Relaxed point defects in NbBeCsSe4 (I-4)

Each is one defect in a periodic cell, named by the atoms that it adds and removes. Nearby atoms may have rearranged, and its site needn't be the most stable one. Unless it was free, the lattice is the bulk crystal's, which may come from another functional.

Li in place of one Be atom (Be7Cs8LiNb8Se32, charge -1), loosely relaxed in r2SCAN:
56
Lattice="-8.7991 8.7991 0 -8.7991 -8.7991 0 -8.7991 0 11.3405" pbc="T T T"
Be -13.2 -4.396 0.008
Nb -8.804 -0.009 0.045
Be -13.203 4.391 0.002
Se -15.863 0.879 1.218
Se -10.556 7.908 1.239
Se -12.286 -6.019 1.332
Se -14.125 -2.77 1.324
Se -5.329 -2.785 1.325
Se -12.283 2.776 1.337
Cs -8.783 -4.532 1.491
Se -7.152 0.913 1.526
Cs -8.82 4.518 1.512
Se -10.416 -0.951 1.556
Nb -13.206 -4.391 2.843
Li -17.607 -0.001 2.827
Be -8.776 -0.009 2.828
Nb -13.204 4.402 2.841
Se -7.85 -1.634 4.13
Se -9.713 1.635 4.108
Cs -13.309 -0.013 4.183
Cs -4.287 0.026 4.184
Se -14.83 -5.314 4.352
Se -11.585 -3.474 4.358
Se -16.702 -1.727 4.438
Se -18.497 1.752 4.423
Se -14.822 3.479 4.357
Se -11.581 5.328 4.351
Nb -8.796 0.003 5.614
Be -13.21 -4.393 5.682
Be -13.2 4.403 5.677
Nb -17.61 0.013 5.798
Se -12.344 -6.049 6.999
Se -14.08 -2.752 7.009
Se -12.286 2.778 6.991
Se -14.128 6.019 6.995
Cs -17.601 -4.331 7.082
Se -10.45 -0.905 7.087
Se -7.167 0.917 7.113
Cs -17.635 4.341 7.105
Se -19.278 -0.862 7.309
Se -15.957 0.904 7.322
Be -8.821 -0.001 8.41
Nb -13.21 -4.405 8.513
Nb -13.204 4.399 8.513
Be -17.618 0.011 8.591
Se -9.701 1.656 9.685
Se -16.753 7.128 9.685
Se -16.701 -1.642 9.883
Cs -22.083 -0.003 9.897
Cs -13.147 -0.023 9.891
Se -18.539 1.631 9.913
Se -14.855 -5.274 10.025
Se -20.378 -3.48 10.028
Se -11.556 -3.539 10.017
Se -14.822 3.481 10.036
Nb -8.821 -0.005 11.202

Li in place of one Be atom (Be7Cs8LiNb8Se32, charge +1), loosely relaxed in r2SCAN:
56
Lattice="-8.7991 8.7991 0 -8.7991 -8.7991 0 -8.7991 0 11.3405" pbc="T T T"
Be -4.474 -4.455 0.004
Be -13.109 -4.423 0.007
Se -10.73 7.598 1.042
Se -14.057 -2.764 1.274
Se -5.377 -2.821 1.32
Se -12.344 2.725 1.322
Cs -8.803 4.258 1.33
Se -12.24 -6.033 1.393
Se -10.404 -0.89 1.496
Se -7.118 0.864 1.489
Cs -8.832 -4.323 1.595
Se -16.162 0.624 1.899
Nb -13.226 -4.372 2.847
Be -8.761 -0.006 2.819
Li -18.606 0.347 2.803
Nb -13.205 4.389 2.831
Se -16.554 -1.04 3.616
Se -7.917 -1.666 4.165
Se -9.612 1.65 4.159
Se -14.935 -5.244 4.297
Cs -4.558 -0.008 4.341
Cs -12.981 0.074 4.311
Se -11.554 5.331 4.313
Se -11.671 -3.432 4.416
Se -14.808 3.497 4.381
Se -18.691 2.059 4.659
Nb -17.45 0.305 5.63
Be -13.33 -4.385 5.674
Nb -8.757 -0.004 5.674
Be -13.151 4.411 5.672
Se -12.473 -6.057 6.989
Se -14.25 -2.776 7
Se -18.918 -0.995 6.991
Se -12.236 2.767 6.984
Se -14.053 6.028 7.015
Cs -17.598 -4.549 7.212
Se -10.385 -0.844 7.232
Se -7.067 0.839 7.173
Se -15.838 1.059 7.21
Cs -17.645 4.475 7.236
Nb -13.359 -4.439 8.508
Be -8.655 -0.058 8.508
Be -17.428 -0.031 8.467
Nb -13.131 4.388 8.515
Se -16.613 -1.664 9.811
Cs -13.194 -0.006 9.835
Se -18.458 1.563 9.751
Se -16.614 7.043 9.806
Cs -21.885 -0.038 9.854
Se -9.508 1.548 9.934
Se -11.66 -3.595 9.966
Se -20.271 -3.534 10.023
Se -14.745 3.47 10.038
Se -14.934 -5.38 10.073
Nb -17.552 -0.032 11.311
Nb -17.651 8.553 11.334

Li in place of one Be atom (Be7Cs8LiNb8Se32, atomic moments summing to 0.6 μB), loosely relaxed in r2SCAN:
56
Lattice="-8.7991 8.7991 0 -8.7991 -8.7991 0 -8.7991 0 11.3405" pbc="T T T"
Be -13.144 -4.417 0.013
Nb -8.782 -0.033 0.001
Be -13.23 4.362 0.01
Se -1.901 -1.017 1.132
Se -14.088 -2.776 1.296
Se -5.338 -2.806 1.329
Se -12.3 2.748 1.335
Se -12.255 -6.026 1.369
Cs -8.801 4.414 1.413
Cs -8.775 -4.435 1.54
Se -10.401 -0.949 1.525
Se -16.019 0.681 1.516
Se -7.142 0.899 1.492
Nb -13.215 -4.383 2.848
Be -8.761 -0.019 2.812
Li -18.177 0.293 2.803
Nb -13.188 4.394 2.842
Se -16.58 -1.283 4.014
Se -7.871 -1.66 4.133
Se -9.653 1.635 4.117
Se -14.889 -5.281 4.321
Cs -13.108 0.047 4.295
Cs -4.423 0.009 4.282
Se -11.55 5.326 4.341
Se -11.639 -3.451 4.399
Se -14.801 3.49 4.371
Se -18.638 1.972 4.586
Nb -8.768 -0.009 5.627
Be -13.282 -4.398 5.682
Nb -17.514 0.199 5.717
Be -13.163 4.405 5.679
Se -12.419 -6.064 7.004
Se -14.185 -2.779 7.011
Se -12.251 2.768 6.992
Se -14.079 6.022 7.01
Cs -17.59 -4.446 7.115
Se -19.073 -0.954 7.146
Se -10.423 -0.879 7.133
Se -7.112 0.867 7.133
Cs -17.639 4.416 7.199
Se -15.885 0.995 7.287
Be -8.747 -0.032 8.44
Nb -13.3 -4.436 8.518
Be -17.515 -0.02 8.526
Nb -13.16 4.389 8.517
Se -16.719 7.064 9.726
Se -16.642 -1.66 9.844
Se -18.527 1.571 9.826
Se -9.601 1.606 9.776
Cs -13.19 -0.009 9.851
Se -11.614 -3.574 9.984
Se -20.313 -3.515 10.027
Cs -22.025 -0.048 9.951
Se -14.779 3.474 10.039
Se -14.894 -5.351 10.072
Nb -8.864 -0.135 11.248
